Relaxed structures from a DFT study of the gas-phase protolysis SiH2Cl2 + CH3CH(CH3)OH → SiHCl2OCH(CH3)2 + H2

They can include metastable forms and fragments. Learned potentials proposed many of the starting structures.

A free molecule (3 C, 2 Cl, 8 H, 1 O and 1 Si atoms, singlet), relaxed in ωB97X-D3(BJ):
15
pbc="F F F"
C 1.263 -0.41 1.168
H 1.501 0.583 1.577
H 1.106 -1.106 2.007
H 2.124 -0.761 0.577
C 0.021 -0.344 0.294
H -0.824 0.037 0.896
C -0.366 -1.682 -0.316
H -0.576 -2.418 0.476
H -1.264 -1.576 -0.942
H 0.455 -2.064 -0.943
O 0.279 0.586 -0.782
Si -0.586 1.922 -1.038
H -0.029 2.636 -2.191
Cl -0.557 3.131 0.61
Cl -2.547 1.464 -1.393
